Relaxed structures from a DFT study of interstitial H in amorphous Ga-Zn oxide (Ga:Zn = 2:1)

They can include metastable forms and reference structures, such as a clean host or a free molecule. Learned potentials proposed many of the starting structures, and made any amorphous part.

A periodic cell (Ga48HO96Zn24, charge +1), relaxed in HSE06:
169
Lattice="12.9388 0 0 0 12.9388 0 0 0 12.9388" pbc="T T T"
O 7.45 1.189 0.082
O 3.76 5.333 0.096
O 1.223 8.672 0.148
Ga 5.398 4.464 0.223
O 4.25 8.266 0.358
O 8.829 4.881 0.52
Zn 3.781 12.688 0.458
Ga 9.177 0.822 0.613
Zn 10.335 3.661 0.893
O 6.962 9.39 0.857
Ga 5.176 9.769 0.869
O 11.79 10.067 1.098
O 5.285 2.972 1.248
O 6.022 5.915 1.172
Ga 9.924 6.213 1.244
Ga 0.922 7.244 1.249
O 1.892 12.451 1.318
Ga 6.267 1.444 1.439
Ga 4.3 6.749 1.388
O 10.395 1.913 1.538
Ga 10.588 11.522 1.591
O 5.005 0.195 1.796
O 9.731 7.901 1.763
O 0.353 2.62 1.873
O 8.989 12.561 2.067
O 2.465 6.905 2.179
Zn 8.258 9.083 2.241
O 12.096 12.539 2.187
Ga 11.921 1.428 2.411
O 10.696 4.942 2.354
O 12.483 7.338 2.429
Ga 11.258 8.796 2.396
O 4.827 9.916 2.636
O 2.99 4.194 2.75
O 9.829 10.247 2.741
Ga 0.833 11.874 2.727
Zn 6.601 5.538 2.982
O 7.18 1.453 3.112
Zn 4.533 3.17 3.135
Ga 1.374 3.437 3.14
O 1.226 10.063 3.123
O 4.724 6.584 3.313
Zn 3.104 10.141 3.269
Ga 2.795 5.823 3.647
Ga 7.959 12.751 3.55
O 8.306 6.119 3.655
Zn 4.825 12.862 3.728
Ga 9.622 4.859 3.866
O 6.021 4.057 4.016
O 7.425 8.99 3.97
Ga 5.945 10.026 4.14
O 11.947 1.707 4.215
O 11.602 9.172 4.235
O 6.514 11.778 4.158
O 1.017 4.939 4.28
Zn 12.525 6.4 4.252
O 3.453 11.685 4.343
O 0.895 12.552 4.424
O 4.833 1.721 4.547
O 8.979 3.274 4.516
O 1.794 2.478 4.633
Ga 6.695 2.5 4.609
Zn 9.997 10.134 4.633
Ga 0.437 9.296 4.662
Zn 10.181 1.797 4.904
O 9.06 0.201 4.993
O 10.859 5.688 5.027
Zn 7.863 7.451 5.01
Ga 4.832 7.215 5.052
Ga 0.562 1.226 5.21
O 0.802 7.607 5.278
O 4.761 9.054 5.255
O 3.233 6.315 5.393
Ga 2.25 11.75 5.72
Ga 1.34 3.915 6.022
O 6.294 6.759 6.021
O 0.978 10.396 6.019
Zn 3.654 1.789 6.088
O 9.068 10.626 6.139
O 7.158 2.209 6.389
O 9.243 7.872 6.442
H 12.065 2.835 6.54
Ga 9.938 6.171 6.498
O 1.974 0.555 6.551
O 0.083 2.595 6.585
Zn 8.761 3.295 6.563
Ga 1.921 6.776 6.642
Ga 8.813 12.373 6.627
O 10.454 2.419 6.842
O 2.954 3.453 6.837
O 8.425 5.122 6.824
O 0.638 5.406 7.01
Zn 4.161 9.336 7.131
O 3.504 11.126 7.069
Ga 6.779 5.726 7.451
Ga 9.15 9.385 7.496
O 2.447 8.274 7.638
Zn 0.889 9.383 7.629
O 7.271 12.552 7.641
O 4.678 0.958 7.665
Ga 6.473 1.31 7.842
O 10.086 12.702 7.905
O 12.546 0.162 8.05
Ga 11.052 1.327 8.147
O 10.7 5.679 8.087
O 5.654 4.491 8.192
O 2.973 5.863 8.214
Ga 1.346 0.658 8.309
Ga 3.791 4.252 8.26
Ga 4.048 12.3 8.331
Ga 12.501 5.996 8.415
O 12.788 7.777 8.425
O 10.657 9.937 8.393
O 4.872 8.181 8.536
O 7.685 9.763 8.52
Ga 11.545 11.594 8.681
O 7.599 6.658 8.856
Ga 3.327 7.412 9.147
O 0.102 10.404 9.068
Ga 7.149 11.414 9.127
Ga 9.324 6.173 9.307
Zn 6.619 8.273 9.258
O 2.471 12.511 9.286
O 1.476 2.138 9.367
O 6.957 1.956 9.503
Ga 11.746 8.857 9.467
O 5.29 11.493 9.474
O 11.391 2.164 9.772
Zn 0.085 3.279 9.943
O 3.98 3.316 9.927
O 10.25 7.634 9.887
Zn 5.98 3.563 9.955
O 12.665 5.185 10.078
Zn 1.679 10.921 10.127
O 11.087 12.093 10.388
O 9.104 4.801 10.506
O 3.124 9.629 10.468
O 7.936 12.088 10.595
Ga 2.717 2.257 10.756
O 2.732 6.845 10.816
Zn 10.185 3.297 10.855
O 6.194 9.208 10.949
Ga 4.759 10.374 10.873
Zn 7.744 1.024 11.016
O 11.826 9.007 11.309
Zn 9.543 11.29 11.296
Ga 11.203 0.627 11.432
O 1.691 3.623 11.617
O 6.428 4.438 11.633
O 9.632 1.634 11.704
Ga 10.158 8.064 11.691
O 0.803 11.292 11.84
Ga 2.363 5.367 11.875
Ga 7.986 5.373 11.918
Ga 12.213 5.57 11.86
O 8.258 7.184 11.87
O 2.764 0.865 11.994
Zn 2.803 8.442 11.995
O 9.174 9.58 12
Ga 7.496 8.842 12.158
O 12.776 1.134 12.251
O 11.612 3.867 12.288
O 10.969 6.663 12.621
Ga 12.863 9.853 12.565
O 4.596 11.047 12.598
Ga 1.205 12.901 12.595
O 0.813 5.883 12.846
Zn 0.342 2.943 12.9
O 10.306 12.377 12.856

A periodic cell (Ga48HO96Zn24, charge +1), relaxed in r2SCAN:
169
Lattice="12.9388 0 0 0 12.9388 0 0 0 12.9388" pbc="T T T"
O 3.764 5.329 0.13
Ga 5.412 4.47 0.206
O 1.21 8.681 0.165
O 4.24 8.246 0.345
Zn 3.797 12.671 0.448
Ga 9.179 0.825 0.548
O 8.828 4.877 0.537
Zn 10.347 3.661 0.844
O 6.951 9.416 0.844
Ga 5.155 9.76 0.85
O 11.748 10.042 1.08
O 5.263 2.954 1.201
O 6.052 5.925 1.153
Ga 9.922 6.199 1.285
Ga 0.935 7.259 1.293
O 1.899 12.433 1.317
Ga 6.285 1.448 1.357
Ga 4.312 6.747 1.408
O 10.4 1.898 1.468
Ga 10.558 11.495 1.569
O 5.076 0.141 1.743
O 9.706 7.885 1.805
O 0.345 2.597 1.865
O 8.933 12.516 1.943
O 12.07 12.53 2.147
O 2.479 6.94 2.227
Zn 8.231 9.073 2.229
Ga 11.896 1.423 2.413
O 10.714 4.896 2.36
Ga 11.241 8.782 2.405
O 12.47 7.328 2.451
O 4.787 9.885 2.618
O 2.98 4.183 2.744
O 9.794 10.245 2.747
Ga 0.808 11.874 2.72
O 7.197 1.436 3.03
Zn 6.627 5.542 2.962
Zn 4.532 3.162 3.104
Ga 1.359 3.424 3.147
O 1.18 10.047 3.093
Zn 3.056 10.12 3.207
O 4.749 6.546 3.314
Ga 7.908 12.693 3.43
Ga 2.784 5.804 3.668
O 8.339 6.064 3.662
Zn 4.805 12.848 3.68
Ga 9.634 4.774 3.875
O 7.339 8.883 3.909
O 6.04 4.037 3.96
Ga 5.907 9.984 4.124
O 6.489 11.74 4.135
O 11.888 1.688 4.218
O 11.583 9.166 4.246
O 1.007 4.926 4.293
Zn 12.515 6.361 4.26
O 3.428 11.672 4.281
O 0.862 12.553 4.417
O 4.825 1.702 4.49
Ga 6.737 2.484 4.541
O 8.959 3.197 4.538
O 1.765 2.458 4.644
Zn 9.969 10.084 4.639
Ga 0.431 9.268 4.654
O 9.016 0.064 4.878
Zn 10.133 1.678 4.939
O 10.874 5.604 5.041
Zn 7.899 7.419 4.997
Ga 4.851 7.192 5.051
Ga 0.516 1.222 5.233
O 0.804 7.577 5.263
O 4.737 9.03 5.259
O 3.25 6.293 5.409
Ga 2.252 11.741 5.687
Zn 3.633 1.789 6.03
O 6.322 6.735 6.014
O 0.984 10.384 5.994
O 8.823 10.425 6.035
Ga 1.286 3.873 6.071
O 7.119 2.141 6.326
Ga 8.571 12.182 6.441
O 1.992 0.518 6.54
Ga 9.958 6.095 6.515
O 9.251 7.793 6.459
O 0.077 2.537 6.616
Zn 8.711 3.215 6.614
Ga 1.923 6.753 6.643
O 2.955 3.447 6.822
O 10.144 1.996 6.948
O 8.442 5.045 6.856
O 0.627 5.402 7.043
O 3.509 11.106 7.034
Zn 4.148 9.313 7.13
Ga 6.788 5.693 7.442
H 10.046 0.532 7.505
Ga 9.119 9.322 7.497
O 2.427 8.26 7.648
Zn 0.886 9.402 7.617
O 7.165 12.49 7.588
O 10.008 12.478 7.596
O 4.63 0.968 7.655
Ga 6.433 1.292 7.799
Ga 11.72 2.061 7.835
O 12.506 0.317 8.067
O 10.722 5.636 8.122
O 5.666 4.447 8.164
O 2.975 5.841 8.236
Ga 1.373 0.666 8.3
Ga 3.799 4.224 8.256
O 12.717 7.854 8.341
O 10.61 9.995 8.337
Ga 4.03 12.287 8.303
Ga 12.505 6.06 8.443
O 4.861 8.176 8.54
O 7.669 9.724 8.544
Ga 11.503 11.711 8.571
O 7.588 6.631 8.856
O 0.058 10.494 8.995
Ga 7.111 11.384 9.111
Ga 3.314 7.404 9.16
O 1.57 2.163 9.341
Ga 9.324 6.171 9.31
Zn 6.605 8.232 9.27
O 2.461 12.49 9.287
O 6.984 1.959 9.432
Ga 11.701 8.936 9.417
O 11.629 2.758 9.493
O 5.257 11.474 9.462
O 10.211 7.68 9.849
Zn 6.023 3.559 9.939
O 4.028 3.321 9.95
Zn 0.374 3.531 9.983
Zn 1.629 10.912 10.098
O 12.84 5.429 10.153
O 11.015 12.128 10.288
O 3.067 9.608 10.445
O 9.137 4.812 10.527
O 7.929 12.104 10.544
Ga 2.782 2.227 10.756
Zn 10.317 3.337 10.759
O 2.746 6.848 10.841
Ga 4.713 10.346 10.847
Zn 7.848 1.063 10.906
O 6.167 9.196 10.942
Zn 9.521 11.253 11.195
O 11.816 9.03 11.268
Ga 11.236 0.5 11.507
O 9.749 1.644 11.559
O 1.72 3.619 11.614
O 6.444 4.442 11.614
Ga 10.148 8.07 11.671
O 0.751 11.304 11.816
Ga 2.373 5.381 11.904
Ga 8.004 5.37 11.922
Ga 12.24 5.645 11.903
O 8.261 7.192 11.864
O 2.795 0.847 12.001
Zn 2.781 8.445 12.004
O 9.166 9.596 11.999
Ga 7.482 8.845 12.148
O 12.805 1.133 12.204
O 11.647 3.921 12.286
Ga 12.844 9.845 12.556
O 4.547 11.021 12.574
Ga 1.227 12.891 12.59
O 10.968 6.71 12.658
O 10.307 12.348 12.806
O 7.492 1.271 12.921
Zn 0.328 2.947 12.891
O 0.842 5.875 12.92

A periodic cell (Ga48HO96Zn24, charge +1), relaxed in HSE06:
169
Lattice="12.9388 0 0 0 12.9388 0 0 0 12.9388" pbc="T T T"
O 7.501 1.265 0.004
O 3.772 5.326 0.122
Ga 5.419 4.471 0.2
O 1.21 8.676 0.153
O 4.244 8.238 0.357
Zn 3.798 12.664 0.433
O 8.843 4.883 0.523
Ga 9.18 0.826 0.574
Zn 10.362 3.671 0.848
O 6.956 9.395 0.838
Ga 5.165 9.746 0.852
O 11.75 10.044 1.076
O 5.268 2.949 1.184
O 6.044 5.904 1.174
Ga 9.932 6.206 1.261
Ga 0.944 7.262 1.287
O 1.899 12.437 1.312
Ga 6.286 1.447 1.365
Ga 4.316 6.735 1.411
O 10.417 1.902 1.457
Ga 10.567 11.499 1.579
O 5.061 0.159 1.734
O 9.719 7.878 1.813
O 0.339 2.605 1.87
O 8.952 12.538 1.98
O 12.081 12.527 2.147
O 2.482 6.931 2.221
Zn 8.237 9.061 2.227
O 10.721 4.921 2.346
Ga 11.903 1.418 2.408
O 12.485 7.343 2.444
Ga 11.248 8.785 2.397
O 4.798 9.886 2.617
O 2.952 4.184 2.739
O 9.798 10.246 2.736
Ga 0.821 11.876 2.721
Zn 6.624 5.505 2.982
O 7.164 1.429 3.06
Zn 4.502 3.157 3.06
O 1.189 10.054 3.097
Ga 1.339 3.433 3.157
Zn 3.068 10.106 3.224
O 4.737 6.536 3.32
Ga 7.907 12.702 3.452
Ga 2.781 5.803 3.665
O 8.329 6.05 3.676
Zn 4.795 12.818 3.66
Ga 9.662 4.8 3.871
O 7.355 8.892 3.916
O 6.001 4.002 3.96
Ga 5.916 9.974 4.122
O 6.488 11.731 4.123
O 11.9 1.658 4.21
O 11.589 9.177 4.232
O 1.005 4.93 4.301
Zn 12.525 6.381 4.26
O 3.426 11.654 4.296
O 0.879 12.558 4.413
O 4.765 1.678 4.482
O 9.049 3.22 4.532
Ga 6.595 2.423 4.567
O 1.751 2.47 4.647
Ga 0.429 9.279 4.648
Zn 9.974 10.093 4.626
O 9.011 0.067 4.895
Zn 10.149 1.674 4.94
O 10.876 5.655 5.037
Zn 7.889 7.414 5.001
Ga 4.847 7.18 5.053
Ga 0.52 1.222 5.228
O 0.808 7.595 5.266
O 4.751 9.017 5.257
O 3.239 6.3 5.403
Ga 2.246 11.737 5.692
O 6.313 6.714 6.012
O 0.976 10.388 5.991
O 8.856 10.438 6.043
Zn 3.606 1.776 6.053
Ga 1.28 3.872 6.077
O 7.09 2.144 6.32
O 1.978 0.512 6.546
Zn 8.703 3.217 6.542
Ga 9.953 6.105 6.514
O 9.238 7.797 6.47
Ga 8.594 12.185 6.459
O 0.072 2.533 6.61
Ga 1.919 6.755 6.638
O 2.949 3.447 6.827
O 8.451 5.045 6.863
O 10.135 1.988 6.953
O 3.5 11.104 7.04
O 0.632 5.406 7.051
Zn 4.136 9.31 7.123
Ga 6.799 5.686 7.442
H 10.055 0.541 7.511
Ga 9.124 9.328 7.499
O 4.639 0.948 7.65
Zn 0.873 9.396 7.609
O 7.183 12.496 7.594
O 10.018 12.491 7.614
O 2.417 8.251 7.654
Ga 6.436 1.286 7.807
Ga 11.712 2.064 7.827
O 12.5 0.327 8.091
O 10.721 5.659 8.117
O 5.667 4.452 8.166
O 2.985 5.836 8.226
Ga 1.365 0.668 8.307
Ga 3.806 4.224 8.251
O 12.705 7.861 8.34
Ga 4.025 12.28 8.306
Ga 12.5 6.07 8.441
O 10.605 10.003 8.352
O 4.849 8.183 8.544
O 7.667 9.733 8.533
Ga 11.505 11.717 8.595
O 7.588 6.632 8.852
O 0.057 10.497 8.995
Ga 7.108 11.385 9.109
Ga 3.317 7.388 9.151
O 1.569 2.161 9.345
Ga 9.322 6.175 9.306
Zn 6.6 8.239 9.255
O 2.458 12.493 9.28
O 6.969 1.948 9.441
Ga 11.7 8.942 9.418
O 11.633 2.804 9.46
O 5.258 11.472 9.462
O 10.21 7.68 9.846
O 4.024 3.315 9.94
Zn 6.016 3.557 9.94
Zn 0.379 3.542 9.973
O 12.845 5.444 10.148
Zn 1.628 10.919 10.107
O 11.018 12.126 10.311
O 9.14 4.814 10.516
O 3.075 9.63 10.468
O 7.922 12.1 10.542
Zn 10.325 3.334 10.748
Ga 2.777 2.232 10.753
O 2.76 6.842 10.835
Zn 7.853 1.057 10.913
O 6.173 9.193 10.941
Ga 4.726 10.348 10.852
Zn 9.509 11.257 11.205
O 11.816 9.031 11.265
Ga 11.226 0.494 11.531
O 9.752 1.644 11.555
O 1.724 3.626 11.611
O 6.451 4.445 11.615
Ga 10.15 8.071 11.659
O 0.749 11.304 11.826
Ga 2.378 5.385 11.905
Ga 8.016 5.365 11.91
Ga 12.249 5.649 11.896
O 8.265 7.186 11.863
O 2.786 0.849 11.992
Zn 2.793 8.442 12.002
O 9.163 9.586 11.987
Ga 7.485 8.835 12.142
O 12.799 1.126 12.214
O 11.656 3.929 12.279
O 10.974 6.714 12.641
Ga 12.844 9.841 12.554
O 4.571 11.014 12.581
Ga 1.225 12.891 12.591
O 10.29 12.35 12.823
Zn 0.328 2.946 12.89
O 0.848 5.884 12.91

A periodic cell (Ga48HO96Zn24, charge +1), relaxed in r2SCAN:
169
Lattice="12.9388 0 0 0 12.9388 0 0 0 12.9388" pbc="T T T"
Zn 0.34 2.911 0.038
O 7.457 1.245 0.096
O 3.763 5.345 0.109
O 1.25 8.733 0.1
O 4.297 8.287 0.238
Ga 5.379 4.441 0.26
Zn 3.749 12.688 0.482
Ga 9.194 0.847 0.628
O 8.842 4.874 0.554
Ga 5.157 9.806 0.833
Zn 10.361 3.676 0.919
O 6.946 9.409 0.851
O 11.772 10.117 1.047
O 6.074 5.943 1.081
Ga 0.936 7.312 1.224
O 5.228 2.95 1.267
Ga 9.931 6.233 1.256
Ga 4.343 6.811 1.332
O 1.853 12.405 1.309
Ga 6.233 1.44 1.443
O 10.364 1.94 1.586
Ga 10.559 11.546 1.574
O 9.692 7.934 1.707
O 5.031 0.125 1.783
O 0.331 2.548 1.936
O 8.947 12.556 2.049
O 2.529 7.038 2.1
Zn 8.224 9.093 2.241
O 12.053 12.537 2.246
O 12.44 7.427 2.326
Ga 11.225 8.851 2.343
O 10.703 4.972 2.385
Ga 11.864 1.42 2.492
O 4.778 9.873 2.599
O 9.811 10.252 2.724
Ga 0.804 11.88 2.746
O 2.954 4.119 2.809
Zn 6.58 5.604 2.924
O 7.187 1.463 3.081
O 1.169 10.059 3.148
Zn 4.505 3.149 3.223
Ga 1.235 3.539 3.198
O 4.78 6.608 3.226
Zn 3.053 10.078 3.242
Ga 2.651 5.832 3.509
Ga 7.923 12.737 3.548
O 8.281 6.172 3.627
O 0.85 5.249 3.709
Zn 4.775 12.864 3.722
O 6.047 4.089 3.947
Ga 9.583 4.907 3.863
O 7.404 9.025 3.976
Zn 12.389 6.472 4.142
Ga 5.882 10.03 4.118
O 6.464 11.779 4.146
O 11.549 9.13 4.225
O 11.854 1.694 4.296
O 3.466 11.603 4.339
O 0.952 12.623 4.424
O 4.73 1.69 4.509
Ga 7.013 2.683 4.482
O 8.917 3.31 4.521
Zn 9.929 10.074 4.62
Ga 0.379 9.282 4.689
O 1.452 2.738 4.849
O 9.008 0.257 4.97
O 10.81 5.703 5.035
Ga 4.753 7.186 4.971
Zn 7.796 7.467 5.006
Zn 10.148 1.843 5.068
O 4.684 9.028 5.204
Ga 0.46 1.211 5.288
O 3.154 6.266 5.275
O 0.677 7.579 5.335
Ga 2.275 11.715 5.724
O 6.21 6.777 5.99
O 0.956 10.396 6.031
Zn 3.717 1.708 6.089
O 9.048 10.635 6.128
O 7.116 2.345 6.327
O 9.201 7.903 6.422
Ga 1.201 3.563 6.539
Ga 9.903 6.215 6.503
O 2.096 0.496 6.572
Ga 1.853 6.661 6.556
Ga 9.073 12.409 6.608
Zn 8.737 3.409 6.684
O 8.338 5.206 6.75
O 0.008 2.154 6.938
O 10.098 2.225 7.026
O 2.949 3.234 7.029
O 0.569 5.245 7.007
Zn 4.154 9.242 7.101
O 3.508 11.037 7.09
Ga 6.701 5.791 7.441
Ga 9.167 9.405 7.492
O 10.645 12.648 7.481
Ga 6.562 1.235 7.622
O 2.439 8.155 7.57
Zn 0.913 9.305 7.607
O 4.799 0.879 7.662
O 7.57 12.627 7.72
Ga 11.454 1.423 7.982
O 10.628 5.619 8.083
O 5.654 4.491 8.221
O 2.924 5.742 8.181
Ga 1.499 0.728 8.34
Ga 3.795 4.164 8.344
Ga 4.099 12.232 8.313
Ga 12.437 5.921 8.422
O 12.765 7.695 8.385
O 10.662 9.917 8.418
O 4.878 8.057 8.483
O 7.689 9.752 8.517
O 12.771 0.129 8.601
Ga 11.65 11.565 8.692
O 7.558 6.653 8.867
Ga 3.309 7.31 9.083
O 0.146 10.303 9.07
Ga 7.217 11.408 9.129
H 8.004 2.459 9.185
Ga 9.277 6.159 9.332
Zn 6.598 8.284 9.262
O 2.618 12.562 9.349
O 7.149 2.052 9.4
O 1.618 2.245 9.379
Ga 11.755 8.805 9.45
O 5.367 11.467 9.436
O 11.445 2.188 9.771
O 10.253 7.588 9.891
O 4.076 3.288 10.031
Zn 5.998 3.712 9.986
Zn 0.151 3.236 10.068
O 12.646 5.152 10.095
Zn 1.704 10.971 10.071
O 10.935 12.097 10.316
O 3.138 9.654 10.405
O 9.033 4.741 10.489
O 7.909 12.089 10.644
Ga 2.765 2.257 10.842
O 2.734 6.823 10.781
Zn 10.263 3.346 10.854
O 6.195 9.21 10.933
Ga 4.767 10.389 10.852
Zn 7.819 0.972 11.128
Ga 11.223 0.68 11.265
O 11.818 8.991 11.295
Zn 9.543 11.275 11.35
O 9.639 1.673 11.671
O 1.691 3.618 11.678
O 6.46 4.364 11.69
Ga 10.155 8.062 11.69
O 8.243 7.164 11.837
O 0.763 11.329 11.761
Ga 2.362 5.377 11.895
Ga 12.225 5.581 11.875
Zn 2.804 8.462 11.922
Ga 7.98 5.358 11.969
O 9.152 9.565 12.004
O 2.754 0.871 12.062
O 12.763 1.153 12.2
Ga 7.473 8.815 12.164
O 11.634 3.874 12.328
Ga 12.86 9.884 12.52
O 10.948 6.648 12.612
O 4.59 11.088 12.563
Ga 1.166 12.899 12.591
O 0.823 5.929 12.841
O 10.303 12.413 12.845

A periodic cell (Ga48HO96Zn24, charge +1), relaxed in HSE06:
169
Lattice="12.9388 0 0 0 12.9388 0 0 0 12.9388" pbc="T T T"
Zn 0.34 2.907 0.039
O 7.469 1.231 0.111
O 3.768 5.34 0.095
O 1.243 8.716 0.089
O 4.295 8.286 0.25
Ga 5.386 4.446 0.256
O 8.85 4.878 0.532
Zn 3.754 12.685 0.48
Ga 9.199 0.838 0.65
O 6.953 9.392 0.842
Ga 5.17 9.795 0.835
Zn 10.36 3.677 0.923
O 11.773 10.113 1.043
O 6.059 5.94 1.092
Ga 9.931 6.234 1.236
Ga 0.937 7.303 1.216
O 5.248 2.957 1.26
Ga 4.337 6.803 1.328
O 1.855 12.416 1.311
Ga 6.24 1.445 1.448
O 10.376 1.938 1.581
Ga 10.57 11.545 1.583
O 9.7 7.924 1.716
O 5.027 0.147 1.782
O 0.329 2.555 1.943
O 2.526 7.016 2.085
O 8.965 12.564 2.082
Zn 8.23 9.086 2.239
O 12.064 12.536 2.245
O 12.447 7.429 2.319
Ga 11.23 8.848 2.335
O 10.678 4.979 2.38
Ga 11.869 1.417 2.492
O 4.79 9.885 2.598
O 9.817 10.249 2.717
O 2.953 4.113 2.821
Ga 0.816 11.889 2.752
Zn 6.566 5.601 2.935
O 7.182 1.464 3.091
Zn 4.507 3.137 3.219
Ga 1.236 3.544 3.201
O 4.762 6.608 3.231
O 1.182 10.072 3.151
Zn 3.069 10.09 3.253
Ga 2.659 5.829 3.505
O 8.264 6.169 3.644
Ga 7.923 12.745 3.563
O 0.857 5.253 3.701
Zn 4.781 12.864 3.721
O 6.043 4.078 3.948
Ga 9.574 4.92 3.864
O 7.405 9.025 3.974
Zn 12.395 6.473 4.14
Ga 5.89 10.027 4.115
O 6.47 11.775 4.144
O 11.565 9.14 4.21
O 11.851 1.673 4.294
O 3.461 11.613 4.345
O 0.949 12.63 4.428
O 4.715 1.685 4.512
Ga 7.017 2.688 4.485
O 8.915 3.318 4.52
Zn 9.951 10.082 4.613
Ga 0.387 9.287 4.68
O 1.432 2.75 4.852
O 9 0.264 4.988
O 10.801 5.717 5.029
Ga 4.75 7.184 4.974
Zn 7.787 7.474 5.017
Zn 10.15 1.849 5.071
O 4.698 9.023 5.204
Ga 0.459 1.218 5.288
O 3.145 6.279 5.27
O 0.674 7.588 5.337
Ga 2.273 11.72 5.728
O 6.2 6.766 5.994
O 0.965 10.392 6.023
Zn 3.712 1.705 6.098
O 9.078 10.64 6.128
O 7.113 2.34 6.328
O 9.198 7.904 6.431
Ga 1.198 3.563 6.545
Ga 9.9 6.22 6.499
O 2.093 0.497 6.573
Ga 1.848 6.666 6.55
Ga 9.058 12.406 6.616
Zn 8.73 3.405 6.674
O 8.345 5.208 6.764
O 0.012 2.155 6.938
O 10.127 2.261 7.018
O 2.944 3.237 7.031
O 0.576 5.247 7.016
Zn 4.142 9.245 7.097
O 3.511 11.045 7.09
Ga 6.706 5.788 7.443
Ga 9.169 9.41 7.491
O 10.586 12.666 7.545
Ga 6.553 1.231 7.62
O 2.429 8.147 7.574
Zn 0.901 9.302 7.6
O 4.797 0.874 7.667
O 7.547 12.621 7.711
Ga 11.447 1.425 7.982
O 10.63 5.638 8.077
O 5.656 4.496 8.225
O 2.935 5.738 8.173
Ga 1.489 0.721 8.335
Ga 3.801 4.164 8.335
Ga 4.094 12.232 8.319
Ga 12.434 5.927 8.421
O 12.757 7.697 8.389
O 10.658 9.92 8.425
O 12.76 0.117 8.546
O 4.864 8.069 8.489
O 7.685 9.761 8.502
Ga 11.637 11.569 8.707
O 7.558 6.658 8.863
Ga 3.309 7.297 9.075
O 0.139 10.305 9.066
Ga 7.207 11.409 9.123
H 7.991 2.448 9.19
Zn 6.591 8.292 9.249
Ga 9.277 6.164 9.324
O 2.606 12.557 9.338
O 7.14 2.042 9.399
O 1.607 2.228 9.384
Ga 11.756 8.811 9.449
O 5.364 11.475 9.445
O 11.449 2.176 9.773
O 10.254 7.587 9.886
O 4.066 3.279 10.018
Zn 5.984 3.699 9.989
Zn 0.149 3.237 10.064
O 12.636 5.15 10.089
Zn 1.698 10.969 10.079
O 10.968 12.088 10.35
O 3.145 9.675 10.43
O 9.039 4.74 10.473
O 7.922 12.088 10.624
Ga 2.758 2.254 10.837
O 2.74 6.816 10.774
Zn 10.265 3.34 10.854
O 6.2 9.214 10.931
Ga 4.775 10.394 10.862
Zn 7.825 0.959 11.141
Ga 11.224 0.686 11.272
O 11.819 8.987 11.292
Zn 9.543 11.278 11.359
O 9.643 1.667 11.671
O 1.693 3.618 11.672
O 6.46 4.374 11.684
Ga 10.158 8.06 11.677
O 8.244 7.159 11.832
O 0.771 11.321 11.778
Ga 2.364 5.375 11.891
Ga 7.989 5.355 11.948
Ga 12.226 5.578 11.869
Zn 2.81 8.457 11.921
O 9.153 9.555 11.987
O 2.752 0.869 12.054
O 12.764 1.146 12.208
Ga 7.479 8.809 12.155
O 11.636 3.875 12.326
Ga 12.859 9.876 12.52
O 10.95 6.647 12.599
O 4.614 11.085 12.574
Ga 1.17 12.896 12.593
O 0.823 5.927 12.828
O 10.288 12.407 12.863
